Relaxed surfaces of BiInS2 (R-3m)

Miller indices refer to the conventional cell with roughly a = 4.1 Å, c = 44.3 Å. A slab's termination, or an adsorbate's site, needn't be the most stable one. Unless it was free, the lattice is the bulk crystal's, which may come from another functional.

A (0001) slab (4 Bi, 4 In and 8 S atoms), relaxed in r2SCAN+rVV10 with the first 6 atoms held:
16
Lattice="4.0301 0 0 0 6.9803 0 0 0 29.3195" pbc="T T F"
S 0 0 12.496
S 2.015 3.49 12.496
In 0 2.327 14.51
In 2.015 5.817 14.51
S 2.015 1.163 16.657
S 0 4.654 16.657
In 0 0.08 7.544
S 2.015 5.855 9.231
S 0 2.301 9.275
Bi 2.015 1.196 10.833
Bi 0 4.672 10.908
Bi 0 2.321 18.205
Bi 2.015 5.827 18.404
S 0 0.061 19.91
S 2.015 3.416 19.971
In 0 2.258 21.751

A (0001) slab (2 Bi, 2 In and 4 S atoms), relaxed in r2SCAN+rVV10 with the first 3 atoms held:
8
Lattice="4.0301 0 0 -2.015 3.4902 0 0 0 27.1726" pbc="T T F"
Bi 2.015 1.163 10.87
S 0 0 12.496
In 0 2.327 14.51
In 0 0 7.339
S 0 2.327 9.011
S 2.015 1.163 16.166
Bi 0 2.327 18.122
S 0 0 19.541
